Relaxed structures: SrHSCl

In SrHSCl, every Sr atom was replaced by Ca or Ba. Each began in the structure of SrHSCl, and the atoms and the lattice relaxed within its symmetry.

SrHSCl (P63mc), relaxed in r2SCAN:
{"group": "P6_3mc", "cell": {"a": 4.565, "c": 11.928}, "sites": [["Cl", "2b", "1/3", "2/3", 0.3696], ["H", "2a", 0, 0, 0.2124], ["S", "2a", 0, 0, 0.1002], ["Sr", "2b", "1/3", "2/3", 0.9891]]}

SrHSCl (P63mc), relaxed in r2SCAN+rVV10:
{"group": "P6_3mc", "cell": {"a": 4.568, "c": 11.2}, "sites": [["Cl", "2b", "1/3", "2/3", 0.3604], ["H", "2a", 0, 0, 0.2216], ["S", "2a", 0, 0, 0.1021], ["Sr", "2b", "1/3", "2/3", 0.9872]]}

CaHSCl (P63mc), relaxed in r2SCAN:
{"group": "P6_3mc", "cell": {"a": 4.24, "c": 12.295}, "sites": [["Ca", "2b", "1/3", "2/3", 0.9911], ["Cl", "2b", "1/3", "2/3", 0.375], ["H", "2a", 0, 0, 0.207], ["S", "2a", 0, 0, 0.0982]]}

CaHSCl (P63mc), relaxed in PBEsol:
{"group": "P6_3mc", "cell": {"a": 4.2, "c": 12.247}, "sites": [["Ca", "2b", "1/3", "2/3", 0.9909], ["Cl", "2b", "1/3", "2/3", 0.3756], ["H", "2a", 0, 0, 0.2076], ["S", "2a", 0, 0, 0.0972]]}

CaHSCl (P63mc), relaxed in r2SCAN+rVV10:
{"group": "P6_3mc", "cell": {"a": 4.216, "c": 11.843}, "sites": [["Ca", "2b", "1/3", "2/3", 0.9893], ["Cl", "2b", "1/3", "2/3", 0.3683], ["H", "2a", 0, 0, 0.2133], ["S", "2a", 0, 0, 0.1003]]}

BaHSCl (P63mc), relaxed in r2SCAN:
{"group": "P6_3mc", "cell": {"a": 5.222, "c": 8.94}, "sites": [["Ba", "2b", "1/3", "2/3", 0.9886], ["Cl", "2b", "1/3", "2/3", 0.3415], ["H", "2a", 0, 0, 0.2455], ["S", "2a", 0, 0, 0.0957]]}

BaHSCl (P63mc), relaxed in PBEsol:
{"group": "P6_3mc", "cell": {"a": 5.156, "c": 8.66}, "sites": [["Ba", "2b", "1/3", "2/3", 0.9851], ["Cl", "2b", "1/3", "2/3", 0.3412], ["H", "2a", 0, 0, 0.2507], ["S", "2a", 0, 0, 0.0944]]}

BaHSCl (P63mc), relaxed in r2SCAN+rVV10:
{"group": "P6_3mc", "cell": {"a": 5.233, "c": 8.33}, "sites": [["Ba", "2b", "1/3", "2/3", 0.9698], ["Cl", "2b", "1/3", "2/3", 0.3418], ["H", "2a", 0, 0, 0.2603], ["S", "2a", 0, 0, 0.0994]]}

CaHSCl (P63mc), held on the lattice of SrHSCl, relaxed in r2SCAN:
{"group": "P6_3mc", "cell": {"a": 4.565, "c": 11.926}, "sites": [["Ca", "2b", "1/3", "2/3", 0.9945], ["Cl", "2b", "1/3", "2/3", 0.3827], ["H", "2a", 0, 0, 0.2033], ["S", "2a", 0, 0, 0.0909]]}

CaHSCl (P63mc), held on the lattice of SrHSCl, relaxed in PBEsol:
{"group": "P6_3mc", "cell": {"a": 4.515, "c": 11.905}, "sites": [["Ca", "2b", "1/3", "2/3", 0.9944], ["Cl", "2b", "1/3", "2/3", 0.3846], ["H", "2a", 0, 0, 0.203], ["S", "2a", 0, 0, 0.0892]]}

CaHSCl (P63mc), held on the lattice of SrHSCl, relaxed in r2SCAN+rVV10:
{"group": "P6_3mc", "cell": {"a": 4.566, "c": 11.214}, "sites": [["Ca", "2b", "1/3", "2/3", 0.9931], ["Cl", "2b", "1/3", "2/3", 0.373], ["H", "2a", 0, 0, 0.2124], ["S", "2a", 0, 0, 0.0928]]}
